Relaxed surfaces of TiPt3 (P63/mmc)

Miller indices refer to the conventional cell with roughly a = 5.5 Å, c = 9.0 Å. A slab's termination, or an adsorbate's site, needn't be the most stable one. Unless it was free, the lattice is the bulk crystal's, which may come from another functional.

A (0001) slab (12 Pt and 4 Ti atoms), relaxed in RPBE with the first 8 atoms held:
16
Lattice="5.6222 0 0 -2.8111 4.8689 0 0 0 21.5655" pbc="T T F"
Ti 0 0 9.639
Pt 2.811 0 9.639
Pt -1.406 2.434 9.639
Pt 1.406 2.434 9.639
Pt 1.407 0.812 11.927
Pt 4.216 0.812 11.927
Ti 0 3.246 11.927
Pt 2.811 3.245 11.927
Pt 0 1.576 7.374
Pt -1.446 4.081 7.374
Pt 1.446 4.081 7.374
Ti 2.811 1.623 7.46
Ti 0 0 14.036
Pt -1.355 2.464 14.188
Pt 1.355 2.464 14.188
Pt 0 4.81 14.188

A (0001) slab (12 Pt and 4 Ti atoms), relaxed in RPBE with the first 8 atoms held:
16
Lattice="5.6222 0 0 -2.8111 4.8689 0 0 0 21.5655" pbc="T T F"
Pt 0 1.576 6.124
Pt -1.446 4.081 6.124
Pt 1.446 4.081 6.124
Ti 2.811 1.623 6.21
Ti 0 0 8.389
Pt 2.811 0 8.389
Pt -1.406 2.434 8.389
Pt 1.406 2.434 8.389
Pt 1.405 0.811 10.671
Pt 4.217 0.811 10.671
Pt 2.811 3.247 10.671
Ti 0 3.246 10.908
Ti 0 0 12.777
Pt -1.369 2.455 13.012
Pt 1.369 2.455 13.012
Pt 0 4.827 13.012

A (0001) slab (12 Pt and 4 Ti atoms), relaxed in RPBE with the first 8 atoms held:
16
Lattice="5.6222 0 0 -2.8111 4.8689 0 0 0 21.5655" pbc="T T F"
Pt -1.355 2.464 6.128
Pt 1.355 2.464 6.128
Pt 0 4.81 6.128
Ti 0 0 6.28
Pt 1.407 0.812 8.389
Pt 4.216 0.812 8.389
Ti 0 3.246 8.389
Pt 2.811 3.245 8.389
Pt -1.404 2.435 10.692
Pt 1.404 2.435 10.692
Pt 0 4.867 10.692
Ti 0 0 10.766
Ti 2.811 1.623 12.864
Pt 0 1.579 12.974
Pt -1.443 4.079 12.974
Pt 1.443 4.079 12.974

A (0001) slab with H added as an adsorbate (1 H, 36 Pt and 12 Ti atoms), relaxed in RPBE with the first 24 atoms held:
49
Lattice="0 9.7379 0 -8.4333 4.8689 0 0 0 21.5655" pbc="T T F"
Pt -4.267 2.464 6.128
Pt -1.355 2.464 6.128
Pt -5.622 4.81 6.128
Pt 0 4.81 6.128
Pt -7.078 7.333 6.128
Pt -4.166 7.333 6.128
Pt -1.456 7.333 6.128
Pt -2.811 9.679 6.128
Pt -6.977 12.202 6.128
Ti 0 0 6.28
Ti -2.811 4.869 6.28
Ti -5.622 9.738 6.28
Pt -1.407 0.812 8.389
Ti -5.622 3.246 8.389
Pt -2.811 3.245 8.389
Ti 0 3.246 8.389
Pt -7.027 5.681 8.389
Pt -4.218 5.681 8.389
Pt -1.405 5.681 8.389
Pt -5.622 8.114 8.389
Ti -2.811 8.115 8.389
Pt 0 8.114 8.389
Pt -7.029 10.55 8.389
Pt -4.216 10.55 8.389
Pt -4.209 2.43 10.693
Pt -1.398 2.423 10.7
Pt -5.61 4.864 10.69
Pt 0 4.862 10.69
Pt -7.034 7.283 10.707
Pt -4.211 7.307 10.69
Pt -1.391 7.319 10.707
Pt -2.798 9.737 10.7
Pt -7.018 12.164 10.69
Ti -8.42 4.861 10.753
Ti -2.801 4.866 10.757
Ti -5.615 9.731 10.757
Ti -2.857 1.649 12.857
Ti -5.601 6.493 12.862
Ti -8.424 11.342 12.862
Pt -7.033 4.061 12.955
Pt -4.163 4.068 12.975
Pt -1.437 4.088 12.972
Pt -2.817 6.446 12.968
Pt -8.396 6.468 13.006
Pt -4.259 8.938 12.972
Pt -1.366 8.906 13.006
Pt -6.991 8.955 12.968
Pt -5.605 11.309 12.975
H -0.99 0.572 14.056

A (0001) slab with H added as an adsorbate (1 H, 36 Pt and 12 Ti atoms), relaxed in RPBE with the first 24 atoms held:
49
Lattice="0 9.7379 0 -8.4333 4.8689 0 0 0 21.5655" pbc="T T F"
Pt 0 1.576 6.124
Pt -7.068 4.081 6.124
Pt -4.176 4.081 6.124
Pt -1.446 4.081 6.124
Pt -2.811 6.445 6.124
Pt -6.987 8.95 6.124
Pt -4.257 8.95 6.124
Pt -1.365 8.95 6.124
Pt -5.622 11.314 6.124
Ti -2.811 1.623 6.21
Ti -5.622 6.492 6.21
Ti 0 6.492 6.21
Ti 0 0 8.389
Pt -4.217 2.434 8.389
Pt -1.406 2.434 8.389
Pt -5.622 4.869 8.389
Ti -2.811 4.869 8.389
Pt 0 4.869 8.389
Pt -7.028 7.303 8.389
Pt -4.217 7.303 8.389
Pt -1.406 7.303 8.389
Ti -5.622 9.738 8.389
Pt -2.811 9.738 8.389
Pt -7.028 12.172 8.389
Pt -1.411 0.815 10.67
Pt -2.809 3.252 10.667
Pt -7.038 5.677 10.671
Pt -4.233 5.677 10.686
Pt -1.412 5.685 10.667
Pt -5.63 8.118 10.667
Pt -0.002 8.126 10.671
Pt -4.221 10.545 10.667
Pt -7.033 10.566 10.686
Ti -5.624 3.247 10.891
Ti 0 3.253 10.906
Ti -2.817 8.112 10.906
Ti -0.044 0.026 12.761
Ti -2.792 4.878 12.767
Ti -5.62 9.717 12.767
Pt -4.231 2.443 12.977
Pt -1.364 2.455 13.011
Pt -0.008 4.829 13.014
Pt -5.599 4.852 13.032
Pt -7.066 7.336 13.014
Pt -4.186 7.331 13.014
Pt -1.452 7.32 13.014
Pt -2.808 9.692 13.011
Pt -7.002 12.161 13.032
H -6.598 3.81 14.087

A (0001) slab with H added as an adsorbate (1 H, 36 Pt and 12 Ti atoms), relaxed in RPBE with the first 24 atoms held:
49
Lattice="0 9.7379 0 -8.4333 4.8689 0 0 0 21.5655" pbc="T T F"
Pt -4.267 2.464 6.128
Pt -1.355 2.464 6.128
Pt -5.622 4.81 6.128
Pt 0 4.81 6.128
Pt -7.078 7.333 6.128
Pt -4.166 7.333 6.128
Pt -1.456 7.333 6.128
Pt -2.811 9.679 6.128
Pt -6.977 12.202 6.128
Ti 0 0 6.28
Ti -2.811 4.869 6.28
Ti -5.622 9.738 6.28
Pt -1.407 0.812 8.389
Ti -5.622 3.246 8.389
Pt -2.811 3.245 8.389
Ti 0 3.246 8.389
Pt -7.027 5.681 8.389
Pt -4.218 5.681 8.389
Pt -1.405 5.681 8.389
Pt -5.622 8.114 8.389
Ti -2.811 8.115 8.389
Pt 0 8.114 8.389
Pt -7.029 10.55 8.389
Pt -4.216 10.55 8.389
Ti 0 0 10.746
Pt -4.216 2.434 10.694
Pt -1.4 2.429 10.697
Pt -5.63 4.867 10.697
Pt 0 4.869 10.694
Pt -7.033 7.298 10.697
Pt -4.217 7.303 10.694
Pt -1.403 7.311 10.697
Pt -2.803 9.736 10.697
Pt -7.03 12.18 10.697
Ti -2.811 4.869 10.757
Ti -5.622 9.738 10.757
Ti -2.845 1.642 12.855
Ti -5.588 6.511 12.855
Ti 0 6.453 12.855
Pt 0 1.606 13.002
Pt -7.043 4.066 13.002
Pt -4.176 4.078 12.973
Pt -1.444 4.082 12.973
Pt -2.813 6.446 12.973
Pt -4.257 8.947 12.973
Pt -1.391 8.935 13.002
Pt -6.989 8.951 12.973
Pt -5.62 11.315 12.973
H 0 0 13.994

A (0001) slab with H added as an adsorbate (1 H, 36 Pt and 12 Ti atoms), relaxed in RPBE with the first 24 atoms held:
49
Lattice="0 9.7379 0 -8.4333 4.8689 0 0 0 21.5655" pbc="T T F"
Pt -4.267 2.464 6.128
Pt -1.355 2.464 6.128
Pt -5.622 4.81 6.128
Pt 0 4.81 6.128
Pt -7.078 7.333 6.128
Pt -4.166 7.333 6.128
Pt -1.456 7.333 6.128
Pt -2.811 9.679 6.128
Pt -6.977 12.202 6.128
Ti 0 0 6.28
Ti -2.811 4.869 6.28
Ti -5.622 9.738 6.28
Pt -1.407 0.812 8.389
Ti -5.622 3.246 8.389
Pt -2.811 3.245 8.389
Ti 0 3.246 8.389
Pt -7.027 5.681 8.389
Pt -4.218 5.681 8.389
Pt -1.405 5.681 8.389
Pt -5.622 8.114 8.389
Ti -2.811 8.115 8.389
Pt 0 8.114 8.389
Pt -7.029 10.55 8.389
Pt -4.216 10.55 8.389
Pt -4.204 2.434 10.7
Pt -1.388 2.388 10.717
Pt -0.001 4.844 10.686
Pt -5.615 4.859 10.691
Pt -7.044 7.26 10.714
Pt -4.229 7.302 10.7
Pt -1.41 7.291 10.694
Pt -2.82 9.727 10.69
Ti -0.001 9.713 10.74
Pt -7.024 12.161 10.694
Ti -2.81 4.859 10.758
Ti -5.625 9.728 10.759
Ti -2.829 1.64 12.868
Ti -5.603 6.511 12.867
Ti 0 6.477 12.855
Pt -4.179 4.08 12.977
Pt -1.447 4.092 12.968
Pt -2.827 6.452 12.971
Pt -4.257 8.948 12.977
Pt -1.371 8.935 12.95
Pt -6.989 8.962 12.969
Pt -5.607 11.321 12.971
Pt -7.067 13.801 12.951
Pt -0.001 1.632 13.068
H -8.379 6.042 14.578

A (0001) slab with CO added as an adsorbate (1 C, 1 O, 36 Pt and 12 Ti atoms), relaxed in RPBE with the first 24 atoms held:
50
Lattice="0 9.7379 0 -8.4333 4.8689 0 0 0 21.5655" pbc="T T F"
Pt -4.267 2.464 6.128
Pt -1.355 2.464 6.128
Pt -5.622 4.81 6.128
Pt 0 4.81 6.128
Pt -7.078 7.333 6.128
Pt -4.166 7.333 6.128
Pt -1.456 7.333 6.128
Pt -2.811 9.679 6.128
Pt -6.977 12.202 6.128
Ti 0 0 6.28
Ti -2.811 4.869 6.28
Ti -5.622 9.738 6.28
Pt -1.407 0.812 8.389
Ti -5.622 3.246 8.389
Pt -2.811 3.245 8.389
Ti 0 3.246 8.389
Pt -7.027 5.681 8.389
Pt -4.218 5.681 8.389
Pt -1.405 5.681 8.389
Pt -5.622 8.114 8.389
Ti -2.811 8.115 8.389
Pt 0 8.114 8.389
Pt -7.029 10.55 8.389
Pt -4.216 10.55 8.389
Ti -0.004 0.015 10.744
Pt -4.212 2.447 10.689
Pt -1.397 2.44 10.693
Pt -5.622 4.883 10.695
Ti -2.807 4.884 10.744
Pt -7.014 7.327 10.709
Pt -4.23 7.327 10.709
Pt -1.414 7.309 10.693
Pt -8.394 9.747 10.719
Pt -2.85 9.747 10.719
Ti -5.622 9.766 10.705
Pt -7.032 12.185 10.689
Ti -5.622 6.396 12.849
Ti -2.775 1.651 12.857
Ti -0.036 6.52 12.857
Pt -5.622 11.363 12.936
Pt -0.008 1.578 12.976
Pt -7.07 4.093 12.969
Pt -4.174 4.093 12.969
Pt -1.442 4.079 12.973
Pt -2.803 6.447 12.976
Pt -1.369 8.948 12.973
Pt -7.026 8.952 13.066
Pt -4.218 8.952 13.066
C -5.622 8.912 14.545
O -5.622 8.855 15.729

A (0001) slab with CO added as an adsorbate (1 C, 1 O, 36 Pt and 12 Ti atoms), relaxed in RPBE with the first 24 atoms held:
50
Lattice="0 9.7379 0 -8.4333 4.8689 0 0 0 21.5655" pbc="T T F"
Pt -4.267 2.464 6.128
Pt -1.355 2.464 6.128
Pt -5.622 4.81 6.128
Pt 0 4.81 6.128
Pt -7.078 7.333 6.128
Pt -4.166 7.333 6.128
Pt -1.456 7.333 6.128
Pt -2.811 9.679 6.128
Pt -6.977 12.202 6.128
Ti 0 0 6.28
Ti -2.811 4.869 6.28
Ti -5.622 9.738 6.28
Pt -1.407 0.812 8.389
Ti -5.622 3.246 8.389
Pt -2.811 3.245 8.389
Ti 0 3.246 8.389
Pt -7.027 5.681 8.389
Pt -4.218 5.681 8.389
Pt -1.405 5.681 8.389
Pt -5.622 8.114 8.389
Ti -2.811 8.115 8.389
Pt 0 8.114 8.389
Pt -7.029 10.55 8.389
Pt -4.216 10.55 8.389
Pt -4.195 2.44 10.694
Pt 0 4.83 10.67
Pt -5.607 4.855 10.683
Pt -4.239 7.308 10.694
Pt -1.41 7.289 10.69
Pt -2.826 9.724 10.683
Ti 0 9.695 10.691
Pt -7.023 12.158 10.69
Pt -1.379 2.361 10.77
Ti -2.806 4.859 10.751
Pt -7.054 7.23 10.77
Ti -5.627 9.728 10.751
Ti 0 6.488 12.848
Pt -7.069 4.09 12.924
Ti -5.564 6.515 12.864
Pt -1.364 8.958 12.924
Ti -2.869 11.384 12.864
Pt -4.178 4.098 12.974
Pt -1.446 4.15 12.968
Pt -2.836 6.479 12.965
Pt -6.987 9.019 12.968
Pt -4.255 8.967 12.974
Pt -5.597 11.348 12.965
Pt 0 1.718 13.213
C 0 1.662 15.074
O 0 1.637 16.232
